Relaxed crystal structures

Sr2MnHfO6 (I4/m), relaxed in r2SCAN:
{"group": "I4/m", "cell": {"a": 5.563, "c": 7.911}, "sites": [["Sr", "4d", 0, 0.5, 0.25], ["Mn", "2a", 0, 0, 0], ["Hf", "2b", 0, 0, 0.5], ["O", "4e", 0, 0, 0.2401], ["O", "8h", 0.2151, 0.2647, 0]]}
